Relaxed structures from a DFT study of W on Te's site in free-standing monolayer 2H-WTe2

They can include metastable forms and reference structures, such as a clean host or a free molecule. Learned potentials proposed many of the starting structures, and made any amorphous part.

A slab (Te71W37, charge +2), relaxed in r2SCAN+rVV10:
108
Lattice="21.2283 0 0 -10.6142 18.3843 0 0 0 20" pbc="T T F"
Te 0 2.043 8.027
Te 3.567 2.017 8.288
Te 10.614 2.048 8.347
Te 17.663 2.018 8.29
Te -1.761 5.143 8.29
Te 1.76 5.144 8.289
Te 5.31 5.109 8.325
Te 15.918 5.109 8.325
Te 0 8.22 8.301
Te -5.311 11.233 8.348
Te 5.311 11.233 8.347
Te 0 14.299 8.346
Te 10.615 14.295 8.325
Te -5.263 17.338 8.301
Te 5.264 17.339 8.3
Te -8.808 17.351 8.288
Te 8.809 17.352 8.288
Te 7.086 2.043 8.352
Te 14.142 2.043 8.352
Te 8.848 5.11 8.361
Te 12.381 5.11 8.361
Te -3.542 8.18 8.353
Te 3.542 8.179 8.352
Te 7.08 8.172 8.361
Te 10.614 8.171 8.351
Te 14.149 8.172 8.361
Te -1.773 11.244 8.358
Te 1.773 11.244 8.358
Te 8.847 11.232 8.36
Te 12.382 11.232 8.361
Te -7.07 14.291 8.352
Te -3.532 14.291 8.358
Te 3.532 14.291 8.357
Te 7.071 14.291 8.352
Te -1.759 17.362 8.357
Te 1.759 17.362 8.358
W 0.001 0.157 10.038
W -1.631 2.985 10.041
W 1.633 2.984 10.039
W 5.281 3.074 10.123
W 15.946 3.075 10.123
W 3.534 6.101 10.123
W 17.694 6.101 10.123
W -0.001 6.169 10.085
W -1.751 9.183 10.144
W 1.752 9.182 10.143
W -5.307 15.34 10.143
W 5.307 15.34 10.143
W 8.867 15.338 10.122
W 12.362 15.338 10.123
W -7.04 18.364 10.085
W -3.554 18.374 10.144
W 3.555 18.375 10.143
W 7.04 18.364 10.085
W 10.614 0.017 10.158
W 8.852 3.063 10.157
W 12.377 3.062 10.157
W 7.059 6.118 10.152
W 10.614 6.14 10.161
W 14.17 6.118 10.153
W -5.308 9.199 10.157
W 5.308 9.199 10.156
W 8.855 9.187 10.161
W 12.374 9.187 10.161
W -3.552 12.248 10.158
W 3.553 12.248 10.157
W -7.071 12.252 10.157
W 0 12.266 10.156
W 7.071 12.252 10.156
W 10.614 12.277 10.152
W -1.76 15.316 10.156
W 1.76 15.315 10.156
W 0.002 2.04 11.643
Te 3.46 2.024 11.87
Te 7.051 2.044 11.934
Te 14.178 2.044 11.934
Te 17.768 2.024 11.87
Te -1.714 5.048 11.871
Te 1.713 5.047 11.869
Te 5.287 5.096 11.948
Te 15.941 5.095 11.949
Te -3.526 8.148 11.934
Te 3.526 8.148 11.934
Te -1.77 11.229 11.949
Te 1.771 11.229 11.948
Te -7.09 14.321 11.934
Te -3.544 14.301 11.949
Te 3.544 14.301 11.949
Te 7.09 14.321 11.933
Te 10.614 14.322 11.948
Te -8.868 17.441 11.869
Te -1.773 17.367 11.949
Te 1.774 17.367 11.948
Te 8.869 17.441 11.869
Te 10.614 2.048 11.968
Te 8.839 5.108 11.955
Te 12.39 5.107 11.954
Te 0 8.164 11.951
Te 7.073 8.165 11.954
Te 10.614 8.171 11.973
Te 14.155 8.165 11.955
Te -5.311 11.233 11.969
Te 5.311 11.233 11.968
Te 8.849 11.241 11.954
Te 12.38 11.241 11.954
Te 0 14.299 11.967
Te -5.313 17.367 11.95
Te 5.314 17.367 11.95

A slab (Te71W37, charge +2), relaxed in r2SCAN+rVV10:
108
Lattice="21.2283 0 0 -10.6142 18.3843 0 0 0 20" pbc="T T F"
Te 3.59 2.016 8.11
Te 17.637 2.015 8.111
Te -1.775 5.165 8.11
Te 1.772 5.165 8.11
Te -8.798 17.33 8.111
Te 8.796 17.331 8.112
Te 7.094 2.045 8.224
Te 14.132 2.045 8.224
Te 8.85 5.108 8.232
Te 12.375 5.108 8.232
Te -3.552 8.185 8.223
Te 3.549 8.186 8.224
Te 7.079 8.175 8.232
Te 14.146 8.175 8.232
Te -1.771 11.243 8.236
Te 1.768 11.243 8.236
Te 8.842 11.229 8.232
Te 12.383 11.228 8.232
Te -7.07 14.28 8.224
Te -3.532 14.293 8.236
Te 3.53 14.293 8.237
Te 7.068 14.281 8.225
Te -1.763 17.359 8.236
Te 1.76 17.359 8.237
Te -0.001 2.043 8.317
Te 10.613 2.042 8.309
Te 5.31 5.109 8.301
Te 15.916 5.108 8.3
Te -0.002 8.19 8.312
Te 10.613 8.17 8.304
Te -5.308 11.235 8.309
Te 5.305 11.235 8.31
Te -0.002 14.298 8.316
Te 10.613 14.294 8.3
Te -5.291 17.352 8.312
Te 5.289 17.352 8.313
W 1.946 3.167 9.931
W 19.28 3.167 9.93
W 10.614 18.18 9.932
W 3.44 0.056 10.004
W 17.786 0.056 10.006
W 5.282 2.98 10.027
W 15.944 2.981 10.028
W -0.001 6.015 10.004
W -3.457 6.148 10.028
W 3.453 6.149 10.027
W -8.787 15.381 10.028
W 8.785 15.382 10.029
W 7.132 0.04 10.055
W 14.093 0.04 10.055
W 8.795 3.095 10.06
W 12.43 3.095 10.06
W 10.613 6.076 10.061
W 7.129 6.159 10.052
W 14.098 6.158 10.052
W 5.309 9.134 10.061
W 15.917 9.134 10.06
W -1.835 9.221 10.054
W 1.831 9.222 10.055
W 8.799 9.218 10.061
W 12.427 9.217 10.06
W -0.001 12.197 10.067
W 10.613 12.195 10.052
W -3.493 12.282 10.066
W 3.49 12.282 10.066
W 7.126 12.282 10.061
W 14.1 12.282 10.06
W -5.315 15.25 10.055
W -1.821 15.349 10.067
W 1.818 15.349 10.067
W 5.312 15.25 10.056
W -0.002 18.33 10.066
W -0.001 2.044 11.086
Te 10.612 2.047 11.817
Te 5.293 5.099 11.773
Te 15.932 5.099 11.774
Te -0.002 8.142 11.771
Te 10.613 8.17 11.819
Te -5.313 11.232 11.817
Te 5.31 11.232 11.817
Te -0.002 14.298 11.82
Te 10.613 14.313 11.775
Te -5.333 17.376 11.771
Te 5.329 17.376 11.773
Te 3.49 2.033 11.855
Te 17.736 2.034 11.856
Te 7.058 2.051 11.875
Te 14.167 2.051 11.876
Te -1.739 5.071 11.855
Te 1.736 5.07 11.855
Te 8.842 5.11 11.885
Te 12.384 5.109 11.885
Te -3.539 8.152 11.875
Te 3.536 8.152 11.875
Te 7.077 8.167 11.885
Te 14.149 8.167 11.885
Te -1.772 11.228 11.89
Te 1.769 11.228 11.89
Te 8.848 11.235 11.885
Te 12.378 11.234 11.885
Te -7.093 14.308 11.876
Te -3.545 14.3 11.89
Te 3.542 14.3 11.89
Te 7.09 14.308 11.876
Te -8.861 17.407 11.855
Te -1.775 17.367 11.89
Te 1.771 17.367 11.89
Te 8.86 17.408 11.856

A slab (Te71W37), relaxed in r2SCAN+rVV10:
108
Lattice="21.2283 0 0 -10.6142 18.3843 0 0 0 20" pbc="T T F"
Te -8.678 17.212 8.044
Te -1.815 5.315 8.059
Te 17.635 2.043 8.224
Te 8.827 17.337 8.247
Te 7.046 2.04 8.334
Te 1.7 5.04 8.345
Te 12.343 5.103 8.325
Te 15.891 5.141 8.285
Te 3.522 8.146 8.338
Te 10.573 8.149 8.336
Te 0.017 8.221 8.309
Te 14.123 8.178 8.296
Te -3.561 8.256 8.255
Te -5.288 11.245 8.284
Te 8.822 11.207 8.329
Te 12.374 11.208 8.295
Te -1.738 11.274 8.292
Te 1.797 11.257 8.332
Te -7.013 14.236 8.26
Te -3.486 14.302 8.29
Te 0.045 14.323 8.335
Te 10.632 14.261 8.284
Te -5.249 17.349 8.306
Te -1.734 17.373 8.333
Te 5.317 17.371 8.314
Te -0.12 1.977 8.352
Te 3.443 2.01 8.352
Te 10.596 2.051 8.358
Te 14.156 2.072 8.353
Te 5.235 5.065 8.387
Te 8.796 5.09 8.359
Te 7.037 8.139 8.357
Te 5.308 11.219 8.359
Te 3.578 14.314 8.358
Te 7.109 14.296 8.352
Te 1.799 17.388 8.353
W -1.929 3.391 9.905
W -10.367 18.093 9.909
W -3.539 6.205 10.034
W -8.781 15.288 10.035
W -7.129 18.263 10.049
W 7.105 0.005 10.127
W 10.633 0.007 10.149
W 14.205 0.015 10.144
W 17.686 0.022 10.102
W 5.25 2.984 10.142
W 12.373 3.083 10.144
W 15.98 3.114 10.093
W -0.116 6.133 10.051
W 3.438 6.115 10.144
W 10.587 6.112 10.141
W 14.123 6.143 10.099
W -1.788 9.234 10.079
W 1.786 9.214 10.128
W 8.816 9.177 10.142
W 12.364 9.184 10.107
W 15.907 9.213 10.083
W 7.087 12.247 10.145
W 10.616 12.229 10.101
W 14.163 12.229 10.084
W -3.516 12.268 10.093
W 0.019 12.271 10.123
W 3.554 12.266 10.15
W -5.273 15.283 10.079
W -1.746 15.325 10.122
W 1.805 15.343 10.147
W 8.924 15.347 10.095
W 5.354 15.364 10.145
W 1.601 2.975 10.165
W 8.804 3.048 10.156
W 7.031 6.105 10.161
W 5.277 9.167 10.157
W -0.6 1.69 11.107
Te 3.393 1.929 11.894
Te 10.607 2.05 11.944
Te 14.207 2.09 11.909
Te 17.816 2.099 11.889
Te 1.603 5.036 11.904
Te 5.217 5.054 11.924
Te 12.38 5.123 11.934
Te -1.825 5.184 11.894
Te 15.94 5.171 11.864
Te -3.551 8.207 11.876
Te -0.03 8.175 11.865
Te 10.602 8.165 11.925
Te 14.147 8.185 11.896
Te -5.295 11.24 11.889
Te -1.764 11.247 11.904
Te 1.771 11.246 11.937
Te 5.312 11.228 11.945
Te 8.858 11.228 11.932
Te 12.392 11.225 11.899
Te -7.048 14.269 11.872
Te -3.523 14.293 11.905
Te 0.022 14.31 11.927
Te 3.582 14.32 11.94
Te 7.15 14.33 11.912
Te 10.682 14.287 11.868
Te -8.796 17.272 11.91
Te -5.313 17.333 11.865
Te -1.757 17.357 11.935
Te 1.806 17.389 11.943
Te 8.957 17.465 11.868
Te 7.031 2.016 11.956
Te 8.812 5.093 11.95
Te 3.494 8.145 11.954
Te 7.048 8.151 11.953
Te 5.356 17.395 11.954

A slab (Te71W37), relaxed in r2SCAN+rVV10:
108
Lattice="21.2283 0 0 -10.6142 18.3843 0 0 0 20" pbc="T T F"
Te 8.673 17.205 8.036
Te 1.816 5.299 8.088
Te 3.621 2.046 8.203
Te 14.186 2.038 8.335
Te -1.706 5.04 8.344
Te 5.345 5.14 8.296
Te 8.893 5.104 8.326
Te -0.013 8.214 8.319
Te 7.109 8.18 8.308
Te 10.659 8.152 8.344
Te 3.564 8.251 8.257
Te 5.291 11.242 8.293
Te 8.858 11.21 8.3
Te 12.409 11.212 8.342
Te -1.795 11.254 8.337
Te 1.74 11.268 8.305
Te 7.014 14.235 8.275
Te -0.043 14.318 8.342
Te 3.487 14.297 8.293
Te 10.597 14.265 8.29
Te 5.245 17.344 8.309
Te -8.834 17.36 8.276
Te -5.313 17.374 8.322
Te 1.736 17.369 8.343
Te 0.125 1.983 8.362
Te 10.638 2.049 8.364
Te 17.789 2.001 8.368
Te 7.087 2.071 8.363
Te 12.436 5.091 8.369
Te 15.995 5.066 8.392
Te -3.521 8.147 8.352
Te 14.193 8.142 8.361
Te -5.307 11.222 8.366
Te -7.112 14.305 8.356
Te -3.577 14.315 8.371
Te -1.793 17.384 8.353
W 1.972 3.349 9.911
W 10.327 18.105 9.918
W 3.547 6.21 10.042
W 8.788 15.297 10.043
W 7.037 0.008 10.149
W 14.127 0.006 10.133
W 3.563 0.064 10.107
W 15.973 2.986 10.147
W 5.252 3.104 10.099
W 0.096 6.123 10.063
W 7.117 6.14 10.106
W 10.641 6.114 10.148
W -1.779 9.215 10.137
W 1.797 9.223 10.088
W 5.317 9.209 10.091
W 8.871 9.19 10.115
W 12.418 9.175 10.15
W 7.07 12.222 10.093
W 10.609 12.235 10.109
W -0.023 12.267 10.131
W 3.52 12.268 10.101
W 1.75 15.316 10.129
W 5.265 15.283 10.086
W 12.302 15.345 10.103
W 7.129 18.239 10.053
W 10.593 0.004 10.155
W -1.592 2.991 10.173
W 12.431 3.043 10.161
W 8.868 3.09 10.15
W -3.435 6.107 10.152
W 14.204 6.111 10.168
W -5.281 9.171 10.165
W -3.549 12.261 10.158
W 14.147 12.258 10.153
W -1.798 15.347 10.153
W -5.36 15.368 10.152
W 0.59 1.683 11.119
Te 17.835 1.923 11.888
Te 3.436 2.108 11.923
Te 7.035 2.088 11.911
Te -1.607 5.035 11.926
Te 8.856 5.124 11.946
Te 16.012 5.053 11.932
Te 1.829 5.17 11.883
Te 5.298 5.167 11.867
Te 0.034 8.17 11.874
Te 3.555 8.203 11.891
Te 7.086 8.185 11.9
Te 10.63 8.167 11.933
Te -1.77 11.244 11.949
Te 1.766 11.242 11.908
Te 5.297 11.237 11.897
Te 8.84 11.226 11.911
Te 12.374 11.232 11.935
Te -7.151 14.338 11.923
Te -3.58 14.321 11.941
Te -0.02 14.307 11.934
Te 3.523 14.29 11.917
Te 7.049 14.269 11.873
Te 10.547 14.292 11.88
Te 5.309 17.33 11.874
Te 8.789 17.27 11.933
Te 1.759 17.354 11.937
Te -8.955 17.487 11.851
Te 10.628 2.049 11.95
Te 14.201 2.015 11.964
Te 12.42 5.093 11.952
Te -3.493 8.145 11.957
Te 14.182 8.152 11.964
Te -5.312 11.232 11.954
Te -5.351 17.401 11.958
Te -1.8 17.387 11.955

A slab (Te71W37, net moment 2 μB), relaxed in r2SCAN+rVV10:
108
Lattice="21.2283 0 0 -10.6142 18.3843 0 0 0 20" pbc="T T F"
Te -1.784 5.27 8.078
Te -8.702 17.265 8.068
Te 17.636 2.024 8.165
Te -3.549 8.236 8.243
Te -7.024 14.256 8.244
Te 8.806 17.337 8.175
Te -0.089 1.992 8.292
Te 3.483 2.036 8.285
Te 7.059 2.049 8.313
Te 10.605 2.05 8.34
Te 14.151 2.063 8.316
Te 1.736 5.058 8.288
Te 8.819 5.1 8.328
Te 12.36 5.106 8.299
Te 15.912 5.127 8.284
Te 0.02 8.21 8.302
Te 3.535 8.152 8.316
Te 7.057 8.154 8.328
Te 10.592 8.16 8.323
Te 14.138 8.178 8.279
Te -5.288 11.245 8.284
Te 5.31 11.225 8.341
Te 8.832 11.219 8.302
Te 12.382 11.222 8.278
Te -1.741 11.266 8.279
Te 1.794 11.253 8.31
Te -3.495 14.305 8.277
Te 0.034 14.317 8.326
Te 3.564 14.309 8.324
Te 7.096 14.293 8.317
Te 10.628 14.285 8.285
Te -5.259 17.359 8.3
Te -1.74 17.374 8.308
Te 1.79 17.379 8.322
Te 5.313 17.368 8.315
Te 5.27 5.086 8.353
W 19.278 3.291 9.892
W 10.744 18.118 9.89
W -0.051 6.107 10.038
W -3.508 6.188 10.024
W -8.776 15.321 10.022
W -7.118 18.346 10.035
W 7.11 0.012 10.107
W 14.176 0.021 10.116
W 17.735 0.039 10.068
W 1.665 2.999 10.113
W 5.259 3.011 10.114
W 8.815 3.064 10.13
W 12.389 3.086 10.118
W 15.984 3.064 10.067
W 3.467 6.111 10.115
W 7.061 6.121 10.134
W 10.604 6.112 10.118
W 14.13 6.143 10.081
W -5.309 9.198 10.072
W -1.789 9.226 10.07
W 1.795 9.213 10.109
W 5.293 9.168 10.132
W 8.824 9.193 10.119
W 12.386 9.196 10.091
W 10.617 12.234 10.082
W -7.072 12.25 10.072
W -3.509 12.272 10.083
W 0.018 12.257 10.107
W 3.544 12.272 10.127
W 7.098 12.256 10.12
W -5.284 15.284 10.068
W -1.759 15.333 10.106
W 1.806 15.342 10.124
W 5.34 15.334 10.117
W 8.879 15.379 10.068
W 0.017 18.38 10.125
W -0.452 1.78 11.209
Te 15.953 5.14 11.833
Te -0.017 8.162 11.845
Te 10.662 14.315 11.834
Te -5.319 17.352 11.842
Te 3.423 1.975 11.889
Te 7.04 2.032 11.926
Te 10.616 2.051 11.912
Te 14.205 2.081 11.893
Te 17.802 2.076 11.887
Te 1.653 5.034 11.891
Te -1.787 5.135 11.857
Te 5.252 5.074 11.899
Te 8.831 5.103 11.93
Te 12.393 5.121 11.915
Te 3.511 8.144 11.927
Te -3.54 8.186 11.868
Te 7.065 8.162 11.932
Te 10.615 8.173 11.898
Te 14.158 8.179 11.885
Te -5.296 11.241 11.867
Te -1.763 11.241 11.894
Te 1.775 11.242 11.921
Te 5.317 11.234 11.914
Te 8.863 11.24 11.915
Te 12.393 11.238 11.886
Te -7.062 14.29 11.866
Te -3.528 14.3 11.894
Te 0.017 14.308 11.901
Te 3.572 14.317 11.925
Te 7.139 14.332 11.895
Te -8.821 17.333 11.862
Te -1.759 17.363 11.92
Te 1.8 17.383 11.925
Te 5.362 17.397 11.892
Te 8.934 17.459 11.878

A slab (Te71W37, charge +1, net moment 1 μB), relaxed in r2SCAN+rVV10:
108
Lattice="21.2283 0 0 -10.6142 18.3843 0 0 0 20" pbc="T T F"
Te 3.581 2.018 8.115
Te 17.644 2.018 8.114
Te -1.773 5.157 8.114
Te 1.77 5.156 8.115
Te -8.804 17.336 8.116
Te 8.802 17.336 8.117
Te 7.091 2.044 8.227
Te 14.134 2.044 8.226
Te 8.848 5.107 8.237
Te 12.378 5.107 8.237
Te -3.549 8.184 8.227
Te 3.547 8.183 8.227
Te 7.078 8.174 8.238
Te 14.148 8.174 8.237
Te -1.77 11.242 8.238
Te 1.768 11.242 8.238
Te 8.843 11.23 8.238
Te 12.384 11.23 8.238
Te -7.071 14.284 8.227
Te -3.532 14.294 8.238
Te 3.53 14.294 8.238
Te 7.069 14.283 8.227
Te -1.763 17.358 8.238
Te 1.761 17.358 8.238
Te -0.002 2.043 8.274
Te 10.613 2.041 8.308
Te 5.304 5.105 8.3
Te 15.922 5.105 8.3
Te -0.001 8.185 8.307
Te 10.613 8.17 8.305
Te -5.307 11.235 8.308
Te 5.305 11.235 8.308
Te -0.001 14.298 8.312
Te 10.613 14.301 8.301
Te -5.296 17.355 8.307
Te 5.293 17.354 8.307
W 1.92 3.152 9.934
W 19.304 3.152 9.933
W 10.613 18.21 9.936
W 3.443 0.053 10.002
W 17.782 0.054 10.002
W 5.281 2.981 10.027
W 15.945 2.981 10.027
W -0.002 6.019 10.002
W -3.455 6.147 10.027
W 3.453 6.147 10.027
W -8.788 15.383 10.028
W 8.786 15.383 10.028
W 7.129 0.036 10.053
W 14.097 0.036 10.053
W 8.798 3.091 10.061
W 12.428 3.091 10.061
W 10.613 6.078 10.063
W 7.121 6.154 10.054
W 14.104 6.155 10.054
W 5.307 9.138 10.061
W 15.919 9.138 10.061
W -1.829 9.22 10.053
W 1.827 9.22 10.053
W 8.802 9.216 10.063
W 12.425 9.216 10.063
W -0.001 12.202 10.065
W 10.613 12.202 10.054
W -3.494 12.282 10.065
W 3.492 12.281 10.065
W 7.122 12.282 10.061
W 14.105 12.282 10.061
W -5.312 15.255 10.053
W -1.816 15.346 10.066
W 1.814 15.346 10.065
W 5.311 15.255 10.053
W -0.001 18.332 10.065
W -0.003 2.045 11.187
Te 10.613 2.045 11.818
Te 5.285 5.094 11.776
Te 15.94 5.094 11.776
Te -0.001 8.136 11.77
Te 10.613 8.17 11.822
Te -5.31 11.233 11.819
Te 5.308 11.233 11.819
Te -0.001 14.298 11.821
Te 10.613 14.322 11.777
Te -5.338 17.379 11.771
Te 5.335 17.379 11.771
Te 3.481 2.035 11.853
Te 7.054 2.049 11.871
Te 14.171 2.048 11.871
Te 17.744 2.035 11.852
Te -1.736 5.062 11.852
Te 1.734 5.062 11.852
Te 8.839 5.107 11.882
Te 12.386 5.107 11.882
Te -3.535 8.149 11.871
Te 3.532 8.149 11.871
Te 7.074 8.166 11.882
Te 14.152 8.166 11.882
Te -1.77 11.228 11.886
Te 1.768 11.227 11.886
Te 8.847 11.238 11.882
Te 12.379 11.238 11.883
Te -7.093 14.313 11.872
Te -3.545 14.301 11.886
Te 3.543 14.301 11.886
Te 7.091 14.313 11.872
Te -8.867 17.414 11.853
Te -1.776 17.366 11.885
Te 1.773 17.366 11.885
Te 8.865 17.415 11.853

A slab (Te71W37, charge +1, net moment 1 μB), relaxed in r2SCAN+rVV10:
108
Lattice="21.2283 0 0 -10.6142 18.3843 0 0 0 20" pbc="T T F"
Te -1.793 5.29 8.064
Te -8.695 17.25 8.062
Te 17.619 2.016 8.158
Te -3.559 8.243 8.238
Te -7.023 14.244 8.238
Te 8.788 17.319 8.164
Te -0.101 1.985 8.343
Te 3.473 2.035 8.307
Te 7.054 2.047 8.325
Te 10.598 2.048 8.341
Te 14.146 2.066 8.324
Te 1.73 5.053 8.308
Te 8.812 5.096 8.335
Te 12.349 5.102 8.302
Te 15.9 5.132 8.277
Te 3.531 8.149 8.325
Te 7.05 8.148 8.335
Te 0.016 8.213 8.304
Te 10.583 8.153 8.32
Te 14.128 8.176 8.276
Te -5.293 11.243 8.277
Te 5.304 11.219 8.342
Te 8.824 11.209 8.303
Te 12.375 11.212 8.276
Te -1.745 11.266 8.28
Te 1.79 11.25 8.315
Te -3.498 14.303 8.28
Te 0.03 14.316 8.326
Te 3.56 14.303 8.331
Te 7.095 14.284 8.324
Te 10.625 14.269 8.276
Te -5.26 17.355 8.303
Te -1.745 17.373 8.315
Te 1.783 17.379 8.33
Te 5.297 17.357 8.304
Te 5.267 5.084 8.356
W 19.245 3.329 9.874
W 10.746 18.07 9.874
W -0.066 6.109 10.043
W -3.523 6.193 10.02
W -8.781 15.302 10.019
W -7.124 18.335 10.042
W 7.101 0.006 10.115
W 10.624 0.001 10.133
W 14.184 0.018 10.12
W 17.714 0.02 10.06
W 1.659 3 10.146
W 5.253 3.016 10.126
W 8.815 3.06 10.138
W 12.379 3.083 10.125
W 15.988 3.077 10.069
W 3.469 6.104 10.126
W 7.052 6.115 10.142
W 10.596 6.112 10.123
W 14.124 6.141 10.081
W -1.796 9.222 10.07
W 1.786 9.21 10.116
W 5.288 9.168 10.139
W 8.822 9.186 10.123
W 12.374 9.188 10.091
W 15.91 9.199 10.07
W 7.09 12.245 10.125
W 10.611 12.227 10.082
W 14.153 12.243 10.07
W -3.519 12.267 10.082
W 0.013 12.259 10.111
W 3.544 12.264 10.133
W -5.294 15.282 10.07
W -1.76 15.33 10.11
W 1.8 15.338 10.129
W 5.339 15.34 10.121
W 8.891 15.371 10.069
W -0.49 1.76 11.105
Te 15.944 5.149 11.835
Te 10.663 14.299 11.836
Te 3.427 1.965 11.902
Te 7.038 2.028 11.934
Te 10.612 2.05 11.926
Te 14.204 2.083 11.893
Te 17.811 2.066 11.872
Te 1.646 5.047 11.904
Te -1.807 5.148 11.858
Te 5.25 5.074 11.918
Te 8.827 5.1 11.938
Te 12.386 5.121 11.92
Te 3.506 8.145 11.935
Te -3.552 8.191 11.868
Te -0.027 8.166 11.852
Te 7.062 8.159 11.938
Te 10.61 8.169 11.907
Te 14.149 8.179 11.885
Te -5.303 11.237 11.87
Te -1.771 11.24 11.895
Te 1.769 11.241 11.927
Te 5.312 11.23 11.927
Te 8.859 11.231 11.92
Te 12.388 11.229 11.885
Te -7.065 14.277 11.868
Te -3.534 14.295 11.895
Te 0.013 14.306 11.91
Te 3.57 14.314 11.928
Te 7.138 14.326 11.894
Te -8.825 17.31 11.859
Te -5.323 17.342 11.852
Te -1.763 17.359 11.927
Te 1.797 17.384 11.928
Te 5.353 17.39 11.906
Te 8.926 17.462 11.867

A slab (Te71W37, charge +2), relaxed in HSE06:
108
Lattice="21.1208 0 0 -10.5604 18.2912 0 0 0 20" pbc="T T F"
Te -0.001 2.033 8.032
Te 3.547 2.007 8.293
Te 10.56 2.037 8.346
Te 17.574 2.007 8.294
Te -1.751 5.116 8.293
Te 1.751 5.117 8.293
Te 5.282 5.082 8.324
Te 15.838 5.083 8.324
Te 10.56 8.13 8.349
Te 0 8.18 8.299
Te -5.285 11.176 8.346
Te 5.284 11.176 8.346
Te 0 14.227 8.344
Te 10.56 14.225 8.325
Te -8.764 17.265 8.292
Te -5.236 17.25 8.301
Te 5.236 17.25 8.301
Te 8.763 17.265 8.292
Te 7.048 2.033 8.355
Te 14.072 2.033 8.355
Te 8.802 5.084 8.362
Te 12.318 5.084 8.362
Te -3.524 8.136 8.354
Te 3.524 8.136 8.354
Te 7.043 8.13 8.362
Te 14.077 8.13 8.361
Te -1.764 11.188 8.357
Te 1.764 11.188 8.358
Te 8.802 11.176 8.362
Te 12.319 11.176 8.362
Te -7.037 14.221 8.355
Te -3.514 14.219 8.359
Te 3.514 14.219 8.358
Te 7.036 14.221 8.355
Te -1.75 17.274 8.359
Te 1.75 17.274 8.359
W 0 0.161 10.038
W -1.619 2.967 10.042
W 1.62 2.968 10.04
W 5.252 3.062 10.123
W 15.867 3.062 10.123
W -0.001 6.143 10.084
W 3.518 6.067 10.123
W 14.101 6.086 10.15
W 17.603 6.067 10.122
W -1.741 9.136 10.14
W 1.741 9.136 10.14
W -5.28 15.265 10.142
W 5.279 15.265 10.142
W 8.825 15.262 10.124
W 12.295 15.261 10.124
W -7.001 18.27 10.085
W -3.538 18.28 10.142
W 3.538 18.28 10.142
W 7.001 18.27 10.085
W 10.56 0.019 10.156
W 8.807 3.046 10.155
W 12.313 3.046 10.154
W 7.02 6.085 10.15
W 10.56 6.11 10.158
W 8.811 9.14 10.158
W 12.309 9.14 10.158
W -5.282 9.154 10.153
W 5.28 9.154 10.154
W -7.034 12.191 10.154
W -3.536 12.185 10.154
W -0.001 12.206 10.153
W 3.536 12.186 10.155
W 7.034 12.19 10.154
W 10.56 12.219 10.15
W -1.75 15.237 10.154
W 1.75 15.237 10.154
W 0.002 2.029 11.658
Te 3.443 2.012 11.868
Te 7.014 2.034 11.928
Te 14.106 2.034 11.929
Te 17.676 2.012 11.868
Te -1.704 5.026 11.867
Te 1.703 5.025 11.866
Te 5.261 5.071 11.948
Te 8.794 5.082 11.949
Te 12.327 5.082 11.948
Te 15.859 5.071 11.948
Te -3.508 8.107 11.927
Te 0 8.126 11.947
Te 3.507 8.107 11.928
Te 7.037 8.124 11.948
Te 14.083 8.124 11.948
Te -1.762 11.173 11.942
Te 1.761 11.173 11.942
Te 8.804 11.184 11.949
Te 12.317 11.184 11.948
Te -7.054 14.249 11.929
Te -3.525 14.228 11.943
Te 3.525 14.228 11.943
Te 7.054 14.249 11.928
Te 10.56 14.25 11.948
Te -5.284 17.278 11.949
Te -1.764 17.279 11.944
Te 1.763 17.279 11.943
Te 5.284 17.278 11.949
Te -8.82 17.354 11.867
Te 8.821 17.354 11.867
Te 10.56 2.038 11.965
Te 10.56 8.13 11.968
Te -5.284 11.176 11.964
Te 5.284 11.176 11.964
Te 0 14.226 11.963
